Relaxed structures from a DFT study of interstitial O at the coincidence interface of NiAl(110) with two sheets of graphene

They can include metastable forms and reference structures, such as a clean host or a free molecule. Learned potentials proposed many of the starting structures, and made any amorphous part.

A periodic cell (Al64Ni64O), relaxed in r2SCAN+rVV10:
129
Lattice="11.4287 0 0 0 11.4287 0 0 0 11.4287" pbc="T T T"
Al 1.543 1.412 1.306
Al 9.886 1.409 1.306
Al 4.292 1.411 1.38
Al 7.137 1.411 1.38
Al 1.429 4.298 1.375
Al 4.283 4.266 1.386
Al 7.146 4.266 1.385
Al 10 4.299 1.373
Al 1.43 7.125 1.388
Al 4.289 7.125 1.382
Al 7.139 7.125 1.383
Al 9.999 7.125 1.388
Al 1.429 9.95 1.374
Al 4.282 9.983 1.385
Al 7.146 9.984 1.386
Al 9.999 9.952 1.374
O 0 1.409 2.194
Ni 2.863 2.833 2.826
Ni 5.715 2.839 2.81
Ni 8.569 2.833 2.826
Ni -0.001 5.728 2.845
Ni 2.877 5.705 2.814
Ni 5.715 5.697 2.807
Ni 8.553 5.705 2.815
Ni -0.001 8.523 2.846
Ni 2.878 8.543 2.815
Ni 8.552 8.545 2.815
Ni 5.714 8.552 2.807
Ni 2.861 11.417 2.826
Ni 5.713 11.412 2.811
Ni 8.565 11.418 2.826
Ni -0.001 3.153 2.972
Ni 0.002 11.096 2.97
Al 4.292 1.411 4.246
Al 7.136 1.411 4.246
Al 4.297 4.27 4.244
Al 7.132 4.27 4.245
Al 4.299 7.125 4.245
Al 7.13 7.125 4.244
Al 4.297 9.98 4.245
Al 7.132 9.98 4.244
Al 1.458 1.413 4.288
Al 9.97 1.41 4.289
Al 1.481 4.32 4.302
Al 9.948 4.321 4.303
Al 1.448 7.125 4.266
Al 9.98 7.125 4.266
Al 1.482 9.928 4.302
Al 9.947 9.931 4.301
Ni -0.001 2.835 5.679
Ni 2.891 2.848 5.695
Ni 5.715 2.838 5.678
Ni 8.539 2.848 5.695
Ni 0.001 5.721 5.709
Ni 2.893 5.71 5.694
Ni 5.714 5.693 5.674
Ni 8.535 5.711 5.694
Ni 0 8.53 5.709
Ni 2.893 8.539 5.694
Ni 8.535 8.54 5.694
Ni 5.714 8.557 5.674
Ni 0.001 11.414 5.678
Ni 2.889 11.403 5.693
Ni 5.714 11.412 5.678
Ni 8.539 11.402 5.694
Al 1.442 1.41 7.099
Al 4.294 1.411 7.111
Al 7.134 1.41 7.111
Al 9.986 1.411 7.099
Al 1.44 4.276 7.1
Al 4.301 4.268 7.114
Al 7.128 4.268 7.113
Al 9.988 4.276 7.1
Al 1.448 7.125 7.108
Al 4.308 7.125 7.114
Al 7.121 7.125 7.114
Al 9.98 7.125 7.108
Al 1.441 9.974 7.1
Al 4.3 9.982 7.113
Al 7.128 9.982 7.113
Al 9.988 9.974 7.099
Ni -0.001 2.849 8.482
Ni 2.867 2.841 8.529
Ni 5.714 2.831 8.546
Ni 8.561 2.841 8.53
Ni 0 5.712 8.515
Ni 2.876 5.7 8.527
Ni 5.714 5.693 8.545
Ni 8.552 5.701 8.527
Ni -0.001 8.539 8.514
Ni 2.876 8.55 8.527
Ni 8.552 8.549 8.527
Ni 5.714 8.557 8.545
Ni 0 11.4 8.482
Ni 2.867 11.409 8.529
Ni 5.714 11.419 8.546
Ni 8.561 11.409 8.529
Al 1.421 1.41 9.932
Al 10.007 1.411 9.932
Al 1.438 4.293 9.926
Al 9.99 4.293 9.926
Al 1.439 7.125 9.947
Al 9.989 7.125 9.947
Al 1.438 9.957 9.926
Al 9.99 9.957 9.925
Al 4.276 1.411 9.972
Al 7.152 1.411 9.972
Al 4.29 4.271 9.961
Al 7.139 4.27 9.961
Al 4.293 7.125 9.963
Al 7.135 7.125 9.963
Al 4.29 9.979 9.961
Al 7.139 9.979 9.961
Ni 0 2.911 11.252
Ni 11.427 11.339 11.253
Ni 5.715 2.84 11.386
Ni 2.836 2.874 11.37
Ni 8.593 2.873 11.371
Ni 0.001 5.716 11.359
Ni 2.863 5.707 11.382
Ni 5.714 5.692 11.392
Ni 8.565 5.709 11.382
Ni 0 8.534 11.358
Ni 2.862 8.542 11.382
Ni 8.566 8.542 11.383
Ni 5.714 8.558 11.391
Ni 2.835 11.376 11.371
Ni 5.714 11.409 11.386
Ni 8.592 11.376 11.37

A periodic cell (Al54C80Ni54O), relaxed in r2SCAN+rVV10 with the first 58 atoms held:
189
Lattice="8.5725 0 0 0 12.1234 0 -4.1205 0 20.717" pbc="T T T"
C -2.242 1.199 15.523
C -0.816 1.199 15.523
C 2.044 1.199 15.521
C 3.47 1.199 15.521
C -2.959 2.412 15.52
C -0.099 2.412 15.523
C 1.327 2.412 15.523
C 4.187 2.412 15.52
C -2.242 3.624 15.518
C -0.817 3.624 15.521
C 2.045 3.624 15.52
C 3.47 3.624 15.517
C -2.959 4.836 15.518
C -0.098 4.836 15.52
C 1.327 4.836 15.518
C 4.188 4.836 15.517
C -2.242 6.049 15.521
C -0.816 6.049 15.519
C 2.044 6.049 15.517
C 3.47 6.049 15.518
C -2.959 7.262 15.518
C -0.098 7.261 15.52
C 1.327 7.261 15.518
C 4.188 7.262 15.517
C -2.242 8.473 15.518
C -0.817 8.473 15.521
C 2.045 8.473 15.52
C 3.47 8.473 15.517
C -2.959 9.685 15.52
C -0.099 9.686 15.523
C 1.327 9.686 15.523
C 4.187 9.686 15.52
C -2.242 10.898 15.523
C -0.816 10.898 15.523
C 2.044 10.899 15.521
C 3.47 10.899 15.521
C -2.96 12.11 15.522
C -0.098 12.11 15.523
C 1.327 12.11 15.521
C 4.188 12.11 15.52
Al -2.02 2.006 19.077
Al 0.838 2.009 19.075
Al 3.696 2.007 19.075
Al -2.019 6.049 19.073
Al 0.839 6.049 19.079
Al 3.695 6.049 19.073
Al -2.02 10.091 19.077
Al 0.838 10.088 19.075
Al 3.696 10.09 19.075
Ni -3.449 4.03 19.255
Ni -0.593 4.028 19.253
Ni 2.267 4.027 19.254
Ni -3.449 8.068 19.255
Ni -0.593 8.07 19.253
Ni 2.267 8.07 19.254
Ni -3.45 12.11 19.255
Ni -0.588 12.11 19.254
Ni 2.263 12.11 19.255
Al 4.959 4.03 0.449
Al 4.956 8.071 0.45
Al 2.1 12.112 0.447
Al 4.959 12.112 0.449
Al 7.815 12.11 0.447
Ni 0.67 2.009 0.471
Ni 3.53 2.011 0.472
Ni 6.389 2.009 0.471
Al 2.1 4.03 0.45
Al 7.816 4.03 0.451
Ni 3.529 6.049 0.474
Ni 6.387 6.05 0.471
Ni 0.673 6.05 0.471
Al 2.103 8.071 0.45
Al 7.816 8.07 0.451
Ni 0.674 10.089 0.471
Ni 3.53 10.095 0.472
Ni 6.385 10.089 0.471
Ni 3.53 0.002 2.457
Al 2.094 2.009 2.478
Al 4.966 2.009 2.478
Al 7.816 2.008 2.483
Ni 0.671 4.029 2.467
Ni 3.53 4.025 2.464
Ni 6.389 4.029 2.466
Al 2.104 6.048 2.482
Al 4.956 6.048 2.482
Al 7.816 6.05 2.482
Ni 0.678 8.07 2.462
Ni 3.53 8.072 2.47
Ni 6.382 8.069 2.462
Al 2.105 10.091 2.482
Al 4.955 10.091 2.482
Al 7.816 10.086 2.476
Ni 0.671 12.106 2.458
Ni 6.389 12.106 2.459
Ni 0.67 2.007 4.515
Ni 3.53 1.995 4.488
Ni 6.391 2.006 4.515
Al -0.756 4.028 4.505
Al 2.095 4.023 4.493
Al 4.966 4.023 4.493
Ni 0.68 6.046 4.504
Ni 3.53 6.034 4.516
Ni 6.38 6.046 4.505
Al -0.756 8.067 4.479
Al 2.106 8.065 4.503
Al 4.954 8.065 4.503
Ni 0.671 10.086 4.503
Ni 3.53 10.078 4.514
Ni 6.389 10.086 4.503
Al -0.756 12.111 4.485
Al 2.1 12.103 4.485
Al 4.961 12.104 4.485
Al -0.755 2.018 6.524
Al 2.103 2.002 6.515
Al 4.958 2.002 6.514
Ni 0.687 4.042 6.542
Ni 3.531 4.008 6.474
Ni 6.374 4.042 6.542
Al -0.755 6.051 6.489
Al 2.102 6.051 6.53
Al 4.959 6.051 6.53
Ni 0.656 8.075 6.495
Ni 6.405 8.075 6.496
Al -0.755 10.098 6.51
Al 2.099 10.088 6.52
Al 4.961 10.088 6.52
Ni 0.67 12.116 6.496
Ni 3.53 12.091 6.479
Ni 6.392 12.116 6.495
Ni 3.531 8.046 6.552
Ni 3.531 1.914 8.39
Ni 0.67 2.013 8.441
Ni 6.392 2.016 8.44
Ni 0.625 6.073 8.407
Ni 6.437 6.074 8.405
Ni 0.659 10.116 8.43
Ni 3.529 10.108 8.436
Ni 6.404 10.113 8.428
Ni 3.531 6.198 8.466
Al -0.757 0.002 8.621
Al -0.755 8.102 8.634
Al 2.066 8.123 8.608
Al 4.995 8.124 8.613
Al 2.09 12.104 8.618
Al 4.973 12.102 8.614
Al -0.755 4.039 8.667
Al 2.081 4.007 8.665
Al 4.985 4.007 8.669
O 3.533 4.584 9.553
C -1.524 0.019 12.181
C 1.338 0.019 12.179
C 2.763 0.019 12.179
C 5.624 0.019 12.183
C -0.805 1.232 12.194
C 0.619 1.232 12.193
C 3.481 1.232 12.201
C 4.905 1.231 12.202
C -1.524 2.443 12.208
C 1.338 2.444 12.217
C 2.763 2.445 12.229
C 5.624 2.444 12.217
C -0.805 3.656 12.216
C 0.62 3.656 12.225
C 4.904 3.655 12.241
C -1.525 4.869 12.216
C 1.339 4.869 12.237
C 5.623 4.868 12.226
C -0.805 6.08 12.209
C 0.619 6.081 12.213
C 3.48 6.08 12.237
C 4.904 6.08 12.221
C -1.524 7.292 12.192
C 1.337 7.293 12.201
C 2.762 7.292 12.206
C 5.623 7.292 12.195
C -0.806 8.505 12.179
C 0.619 8.505 12.182
C 3.481 8.505 12.185
C 4.905 8.505 12.181
C -1.525 9.718 12.173
C 1.338 9.718 12.174
C 2.762 9.717 12.174
C 5.624 9.718 12.175
C -0.805 10.93 12.174
C 0.619 10.93 12.172
C 3.481 10.93 12.172
C 4.905 10.93 12.175
C 3.48 3.656 12.261
C 2.762 4.868 12.263

A periodic cell (Al54C80Ni54O), relaxed in r2SCAN+rVV10 with the first 58 atoms held:
189
Lattice="8.5725 0 0 0 12.1234 0 -4.1205 0 20.717" pbc="T T T"
C -2.242 1.199 15.523
C -0.816 1.199 15.523
C 2.044 1.199 15.521
C 3.47 1.199 15.521
C -2.959 2.412 15.52
C -0.099 2.412 15.523
C 1.327 2.412 15.523
C 4.187 2.412 15.52
C -2.242 3.624 15.518
C -0.817 3.624 15.521
C 2.045 3.624 15.52
C 3.47 3.624 15.517
C -2.959 4.836 15.518
C -0.098 4.836 15.52
C 1.327 4.836 15.518
C 4.188 4.836 15.517
C -2.242 6.049 15.521
C -0.816 6.049 15.519
C 2.044 6.049 15.517
C 3.47 6.049 15.518
C -2.959 7.262 15.518
C -0.098 7.261 15.52
C 1.327 7.261 15.518
C 4.188 7.262 15.517
C -2.242 8.473 15.518
C -0.817 8.473 15.521
C 2.045 8.473 15.52
C 3.47 8.473 15.517
C -2.959 9.685 15.52
C -0.099 9.686 15.523
C 1.327 9.686 15.523
C 4.187 9.686 15.52
C -2.242 10.898 15.523
C -0.816 10.898 15.523
C 2.044 10.899 15.521
C 3.47 10.899 15.521
C -2.96 12.11 15.522
C -0.098 12.11 15.523
C 1.327 12.11 15.521
C 4.188 12.11 15.52
Al -2.02 2.006 19.077
Al 0.838 2.009 19.075
Al 3.696 2.007 19.075
Al -2.019 6.049 19.073
Al 0.839 6.049 19.079
Al 3.695 6.049 19.073
Al -2.02 10.091 19.077
Al 0.838 10.088 19.075
Al 3.696 10.09 19.075
Ni -3.449 4.03 19.255
Ni -0.593 4.028 19.253
Ni 2.267 4.027 19.254
Ni -3.449 8.068 19.255
Ni -0.593 8.07 19.253
Ni 2.267 8.07 19.254
Ni -3.45 12.11 19.255
Ni -0.588 12.11 19.254
Ni 2.263 12.11 19.255
Al 4.957 4.028 0.449
Al 2.1 8.071 0.447
Al 4.957 8.069 0.446
Al 7.817 8.069 0.448
Ni 0.671 2.007 0.472
Ni 3.53 2.007 0.472
Ni 6.387 2.008 0.474
Al 2.101 4.027 0.451
Al 7.816 4.027 0.45
Ni 0.674 6.048 0.47
Ni 3.526 6.048 0.471
Ni 6.387 6.046 0.471
Ni 0.67 10.091 0.471
Ni 3.531 10.091 0.471
Ni 6.386 10.085 0.472
Al 2.101 12.111 0.45
Al 4.96 12.11 0.452
Al 7.813 12.11 0.45
Al 2.1 2.008 2.482
Al 4.96 2.01 2.483
Al 7.813 2.01 2.483
Ni 0.674 4.029 2.467
Ni 3.527 4.029 2.467
Ni 6.386 4.034 2.464
Al 4.951 6.05 2.478
Al 7.823 6.05 2.478
Al 2.1 6.051 2.483
Ni 0.673 8.075 2.458
Ni 3.528 8.075 2.458
Ni 6.386 8.056 2.456
Al 2.1 10.095 2.476
Al 4.962 10.091 2.482
Al 7.812 10.091 2.482
Ni 0.666 12.112 2.463
Ni 3.534 12.112 2.463
Ni 6.387 12.109 2.471
Ni 0.664 2.014 4.505
Ni 3.536 2.013 4.506
Ni 6.387 2.026 4.517
Al -0.75 4.037 4.493
Al 2.101 4.032 4.506
Al 4.951 4.037 4.493
Ni 0.675 6.053 4.515
Ni 3.526 6.053 4.515
Ni 6.387 6.065 4.488
Al -0.756 8.08 4.485
Al 2.1 8.072 4.485
Al 4.956 8.08 4.485
Ni 0.673 10.097 4.503
Ni 3.528 10.097 4.502
Ni 6.387 10.105 4.514
Al -0.762 12.118 4.504
Al 2.1 12.117 4.48
Al 4.963 12.118 4.504
Al -0.757 2.01 6.531
Al 2.1 2.01 6.49
Al 4.958 2.01 6.531
Ni 0.657 4.019 6.542
Ni 3.544 4.019 6.541
Ni 6.387 4.053 6.473
Al 2.1 6.043 6.525
Al -0.758 6.059 6.514
Al 4.959 6.059 6.513
Ni 0.675 8.069 6.495
Ni 3.526 8.069 6.494
Ni 6.387 8.094 6.478
Al -0.754 10.097 6.521
Al 2.1 10.086 6.51
Al 4.955 10.097 6.52
Ni 0.689 12.11 6.497
Ni 3.512 12.11 6.497
Ni 6.387 0.015 6.552
Ni 0.719 1.988 8.408
Ni 3.481 1.988 8.408
Ni 0.673 6.047 8.441
Ni 3.528 6.047 8.441
Ni 6.386 6.148 8.388
Ni 0.689 10.071 8.43
Ni 3.512 10.071 8.429
Ni 6.386 10.076 8.435
Ni 6.387 1.867 8.467
Al -0.745 8.083 8.616
Al 2.101 8.058 8.619
Al 4.945 8.083 8.616
Al -0.722 12.061 8.611
Al 2.1 12.085 8.636
Al 4.923 12.061 8.611
Al 2.1 4.024 8.662
Al -0.735 4.055 8.667
Al 4.935 4.054 8.668
O 6.386 3.482 9.556
C -0.797 1.164 12.215
C 0.628 1.163 12.208
C 3.489 1.163 12.207
C 4.914 1.164 12.213
C -1.516 2.375 12.243
C 1.347 2.374 12.221
C 2.77 2.374 12.22
C 5.633 2.375 12.241
C -0.797 3.587 12.245
C 0.627 3.587 12.229
C 3.49 3.587 12.228
C 4.914 3.587 12.241
C -1.516 4.799 12.237
C 1.346 4.8 12.217
C 2.771 4.8 12.216
C 5.633 4.799 12.236
C -0.797 6.011 12.211
C 0.627 6.012 12.203
C 3.49 6.011 12.202
C 4.914 6.011 12.209
C -1.516 7.223 12.19
C 1.346 7.224 12.186
C 2.771 7.224 12.185
C 5.633 7.223 12.19
C -0.797 8.436 12.175
C 0.628 8.437 12.175
C 3.489 8.437 12.175
C 4.914 8.436 12.174
C -1.516 9.649 12.172
C 1.346 9.649 12.172
C 2.771 9.649 12.172
C 5.633 9.649 12.173
C -0.797 10.861 12.18
C 0.627 10.861 12.177
C 3.49 10.861 12.177
C 4.914 10.861 12.179
C -1.516 12.074 12.194
C 1.346 12.074 12.188
C 2.771 12.074 12.186
C 5.632 12.073 12.194

A periodic cell (Al54C80Ni54O), relaxed in r2SCAN+rVV10 with the first 58 atoms held:
189
Lattice="8.5725 0 0 0 12.1234 0 -4.1205 0 20.717" pbc="T T T"
C -2.242 1.199 15.523
C -0.816 1.199 15.523
C 2.044 1.199 15.521
C 3.47 1.199 15.521
C -2.959 2.412 15.52
C -0.099 2.412 15.523
C 1.327 2.412 15.523
C 4.187 2.412 15.52
C -2.242 3.624 15.518
C -0.817 3.624 15.521
C 2.045 3.624 15.52
C 3.47 3.624 15.517
C -2.959 4.836 15.518
C -0.098 4.836 15.52
C 1.327 4.836 15.518
C 4.188 4.836 15.517
C -2.242 6.049 15.521
C -0.816 6.049 15.519
C 2.044 6.049 15.517
C 3.47 6.049 15.518
C -2.959 7.262 15.518
C -0.098 7.261 15.52
C 1.327 7.261 15.518
C 4.188 7.262 15.517
C -2.242 8.473 15.518
C -0.817 8.473 15.521
C 2.045 8.473 15.52
C 3.47 8.473 15.517
C -2.959 9.685 15.52
C -0.099 9.686 15.523
C 1.327 9.686 15.523
C 4.187 9.686 15.52
C -2.242 10.898 15.523
C -0.816 10.898 15.523
C 2.044 10.899 15.521
C 3.47 10.899 15.521
C -2.96 12.11 15.522
C -0.098 12.11 15.523
C 1.327 12.11 15.521
C 4.188 12.11 15.52
Al -2.02 2.006 19.077
Al 0.838 2.009 19.075
Al 3.696 2.007 19.075
Al -2.019 6.049 19.073
Al 0.839 6.049 19.079
Al 3.695 6.049 19.073
Al -2.02 10.091 19.077
Al 0.838 10.088 19.075
Al 3.696 10.09 19.075
Ni -3.449 4.03 19.255
Ni -0.593 4.028 19.253
Ni 2.267 4.027 19.254
Ni -3.449 8.068 19.255
Ni -0.593 8.07 19.253
Ni 2.267 8.07 19.254
Ni -3.45 12.11 19.255
Ni -0.588 12.11 19.254
Ni 2.263 12.11 19.255
Al 2.101 4.029 0.45
Al 4.957 8.069 0.45
Al 2.102 12.111 0.447
Al 4.958 12.11 0.449
Al 7.813 12.111 0.447
Ni 0.671 2.01 0.472
Ni 3.532 2.009 0.471
Ni 6.384 2.009 0.471
Al 4.957 4.03 0.45
Al 7.814 4.029 0.45
Ni 0.672 6.049 0.473
Ni 3.527 6.05 0.471
Ni 6.388 6.05 0.471
Al 2.098 8.071 0.45
Al 7.817 8.071 0.45
Ni 0.671 10.095 0.472
Ni 3.528 10.089 0.471
Ni 6.388 10.089 0.471
Ni 0.671 0.002 2.456
Al 2.107 2.008 2.478
Al 4.957 2.007 2.483
Al 7.808 2.008 2.478
Ni 0.671 4.024 2.464
Ni 3.53 4.029 2.467
Ni 6.384 4.029 2.467
Al 2.097 6.048 2.482
Al 4.957 6.05 2.481
Al 7.818 6.048 2.482
Ni 0.671 8.072 2.47
Ni 3.523 8.069 2.462
Ni 6.392 8.069 2.462
Al 2.096 10.091 2.482
Al 4.958 10.086 2.476
Al 7.818 10.091 2.482
Ni 3.53 12.106 2.459
Ni 6.385 12.106 2.459
Ni 0.671 1.995 4.488
Ni 3.531 2.006 4.516
Ni 6.383 2.006 4.516
Al -0.765 4.022 4.493
Al 2.106 4.022 4.494
Al 4.957 4.028 4.505
Ni 0.671 6.033 4.517
Ni 3.521 6.046 4.505
Ni 6.393 6.046 4.504
Al -0.753 8.065 4.503
Al 2.095 8.065 4.503
Al 4.957 8.066 4.479
Ni 0.671 10.078 4.514
Ni 3.53 10.086 4.502
Ni 6.385 10.086 4.503
Al -0.759 12.103 4.485
Al 2.101 12.103 4.485
Al 4.957 12.11 4.486
Al -0.757 2.002 6.515
Al 2.098 2.002 6.514
Al 4.956 2.018 6.524
Ni 0.67 4.008 6.474
Ni 3.514 4.042 6.542
Ni 6.4 4.042 6.542
Al -0.758 6.05 6.53
Al 2.099 6.05 6.53
Al 4.957 6.051 6.489
Ni 3.545 8.074 6.495
Ni 6.369 8.074 6.496
Al -0.76 10.087 6.521
Al 2.102 10.087 6.52
Al 4.957 10.098 6.51
Ni 0.671 12.09 6.479
Ni 3.532 12.115 6.495
Ni 6.382 12.115 6.495
Ni 0.67 8.046 6.552
Ni 0.671 1.914 8.391
Ni 3.531 2.013 8.44
Ni 6.381 2.015 8.441
Ni 3.577 6.072 8.407
Ni 6.338 6.073 8.405
Ni 0.672 10.107 8.436
Ni 3.542 10.115 8.429
Ni 6.369 10.112 8.429
Ni 0.669 6.197 8.466
Al 4.958 0.001 8.622
Al -0.794 8.124 8.613
Al 2.136 8.122 8.608
Al 4.956 8.101 8.634
Al -0.772 12.102 8.613
Al 2.111 12.102 8.618
Al -0.784 4.006 8.67
Al 2.121 4.007 8.666
Al 4.956 4.039 8.667
O 0.668 4.582 9.553
C -0.842 1.21 12.203
C 0.582 1.211 12.201
C 3.444 1.211 12.194
C 4.868 1.211 12.193
C -1.561 2.423 12.216
C 1.3 2.424 12.23
C 2.725 2.423 12.217
C 5.588 2.423 12.208
C -0.841 3.635 12.24
C 3.443 3.635 12.226
C 4.868 3.635 12.215
C -1.56 4.847 12.225
C 2.724 4.848 12.239
C 5.588 4.848 12.216
C -0.84 6.059 12.222
C 0.583 6.059 12.24
C 3.445 6.06 12.215
C 4.868 6.06 12.208
C -1.56 7.271 12.195
C 1.301 7.271 12.209
C 2.726 7.272 12.202
C 5.587 7.271 12.192
C -0.842 8.484 12.182
C 0.582 8.484 12.186
C 3.444 8.485 12.183
C 4.869 8.484 12.178
C -1.561 9.697 12.174
C 1.301 9.697 12.174
C 2.725 9.697 12.175
C 5.588 9.697 12.174
C -0.842 10.909 12.175
C 0.582 10.909 12.172
C 3.444 10.909 12.172
C 4.868 10.909 12.174
C -1.561 12.122 12.183
C 1.3 12.122 12.18
C 2.726 12.122 12.178
C 5.587 12.122 12.181
C 0.583 3.635 12.263
C 1.301 4.848 12.267

A periodic cell (Al54C80Ni54O), relaxed in r2SCAN+rVV10 with the first 58 atoms held:
189
Lattice="8.5725 0 0 0 12.1234 0 -4.1205 0 20.717" pbc="T T T"
C -2.242 1.199 15.523
C -0.816 1.199 15.523
C 2.044 1.199 15.521
C 3.47 1.199 15.521
C -2.959 2.412 15.52
C -0.099 2.412 15.523
C 1.327 2.412 15.523
C 4.187 2.412 15.52
C -2.242 3.624 15.518
C -0.817 3.624 15.521
C 2.045 3.624 15.52
C 3.47 3.624 15.517
C -2.959 4.836 15.518
C -0.098 4.836 15.52
C 1.327 4.836 15.518
C 4.188 4.836 15.517
C -2.242 6.049 15.521
C -0.816 6.049 15.519
C 2.044 6.049 15.517
C 3.47 6.049 15.518
C -2.959 7.262 15.518
C -0.098 7.261 15.52
C 1.327 7.261 15.518
C 4.188 7.262 15.517
C -2.242 8.473 15.518
C -0.817 8.473 15.521
C 2.045 8.473 15.52
C 3.47 8.473 15.517
C -2.959 9.685 15.52
C -0.099 9.686 15.523
C 1.327 9.686 15.523
C 4.187 9.686 15.52
C -2.242 10.898 15.523
C -0.816 10.898 15.523
C 2.044 10.899 15.521
C 3.47 10.899 15.521
C -2.96 12.11 15.522
C -0.098 12.11 15.523
C 1.327 12.11 15.521
C 4.188 12.11 15.52
Al -2.02 2.006 19.077
Al 0.838 2.009 19.075
Al 3.696 2.007 19.075
Al -2.019 6.049 19.073
Al 0.839 6.049 19.079
Al 3.695 6.049 19.073
Al -2.02 10.091 19.077
Al 0.838 10.088 19.075
Al 3.696 10.09 19.075
Ni -3.449 4.03 19.255
Ni -0.593 4.028 19.253
Ni 2.267 4.027 19.254
Ni -3.449 8.068 19.255
Ni -0.593 8.07 19.253
Ni 2.267 8.07 19.254
Ni -3.45 12.11 19.255
Ni -0.588 12.11 19.254
Ni 2.263 12.11 19.255
Al 4.96 4.031 0.449
Al 2.101 8.069 0.447
Al 4.957 8.071 0.447
Al 7.816 8.071 0.447
Al 7.816 12.113 0.45
Ni 0.671 2.009 0.472
Ni 3.53 2.01 0.472
Ni 6.387 2.009 0.474
Al 2.101 4.029 0.45
Al 7.814 4.03 0.45
Ni 0.67 6.049 0.47
Ni 3.53 6.049 0.471
Ni 6.388 6.054 0.472
Ni 0.674 10.091 0.471
Ni 3.527 10.091 0.471
Ni 6.387 10.093 0.471
Al 2.101 12.113 0.45
Al 4.957 12.113 0.451
Al 2.1 2.01 2.482
Al 4.961 2.009 2.483
Al 7.813 2.009 2.483
Ni 0.666 4.03 2.462
Ni 3.535 4.03 2.462
Ni 6.386 4.033 2.47
Al 2.101 6.046 2.475
Al 4.961 6.051 2.481
Al 7.812 6.051 2.482
Ni 0.673 8.066 2.458
Ni 3.528 8.066 2.458
Ni 6.387 8.086 2.456
Al 2.101 10.091 2.483
Al 4.951 10.092 2.478
Al 7.822 10.092 2.478
Ni 0.674 12.112 2.467
Ni 3.527 12.113 2.467
Ni 6.387 12.108 2.464
Ni 0.664 2.008 4.505
Ni 3.537 2.008 4.505
Ni 6.387 1.995 4.518
Al -0.762 4.026 4.503
Al 2.101 4.028 4.479
Al 4.963 4.026 4.503
Ni 0.673 6.048 4.502
Ni 3.528 6.048 4.502
Ni 6.387 6.04 4.513
Al -0.755 8.065 4.485
Al 2.101 8.072 4.485
Al 4.956 8.065 4.485
Ni 0.675 10.091 4.515
Ni 3.526 10.092 4.515
Ni 6.387 10.08 4.488
Al -0.75 12.107 4.493
Al 2.1 12.113 4.506
Al 4.951 12.107 4.493
Ni 0.658 0.005 6.542
Ni 3.544 0.005 6.542
Al -0.757 2.013 6.531
Al 2.101 2.014 6.489
Al 4.958 2.013 6.531
Ni 0.688 4.037 6.495
Ni 3.513 4.037 6.495
Al -0.755 6.05 6.519
Al 2.101 6.061 6.511
Al 4.955 6.05 6.519
Ni 0.676 8.078 6.495
Ni 3.526 8.078 6.495
Ni 6.387 8.053 6.478
Al -0.757 10.088 6.514
Al 2.1 10.104 6.524
Al 4.959 10.088 6.515
Ni 6.387 12.092 6.473
Ni 6.387 4.009 6.552
Ni 0.721 2.037 8.407
Ni 3.481 2.036 8.407
Ni 0.685 6.078 8.429
Ni 3.516 6.078 8.429
Ni 6.387 6.071 8.433
Ni 6.387 10.001 8.389
Ni 0.677 10.102 8.441
Ni 3.523 10.102 8.441
Ni 6.386 2.164 8.468
Al -0.721 4.087 8.612
Al 2.101 4.066 8.63
Al 4.922 4.087 8.612
Al -0.745 8.067 8.616
Al 2.1 8.086 8.621
Al 4.946 8.067 8.616
Al 2.101 0.003 8.667
Al -0.736 12.093 8.665
Al 4.937 12.093 8.666
O 6.387 0.554 9.553
C -0.815 1.199 12.242
C 0.609 1.2 12.224
C 3.472 1.2 12.222
C 4.896 1.199 12.238
C -1.534 2.411 12.214
C 1.329 2.412 12.205
C 2.752 2.412 12.204
C 5.615 2.411 12.213
C -0.815 3.624 12.189
C 0.61 3.624 12.189
C 3.471 3.624 12.188
C 4.896 3.624 12.187
C -1.533 4.837 12.176
C 1.328 4.837 12.175
C 2.753 4.837 12.174
C 5.614 4.837 12.176
C -0.814 6.049 12.173
C 0.609 6.05 12.169
C 3.472 6.05 12.169
C 4.896 6.05 12.172
C -1.533 7.261 12.175
C 1.328 7.262 12.174
C 2.753 7.262 12.173
C 5.614 7.261 12.175
C -0.815 8.475 12.187
C 0.61 8.475 12.187
C 3.471 8.475 12.187
C 4.896 8.475 12.186
C -1.534 9.687 12.212
C 1.329 9.687 12.203
C 2.753 9.687 12.202
C 5.615 9.687 12.212
C -0.816 10.9 12.238
C 0.609 10.899 12.222
C 3.472 10.899 12.221
C 4.897 10.9 12.235
C 1.328 12.111 12.225
C 2.753 12.111 12.224
C -1.533 12.111 12.265
C 5.615 12.111 12.262
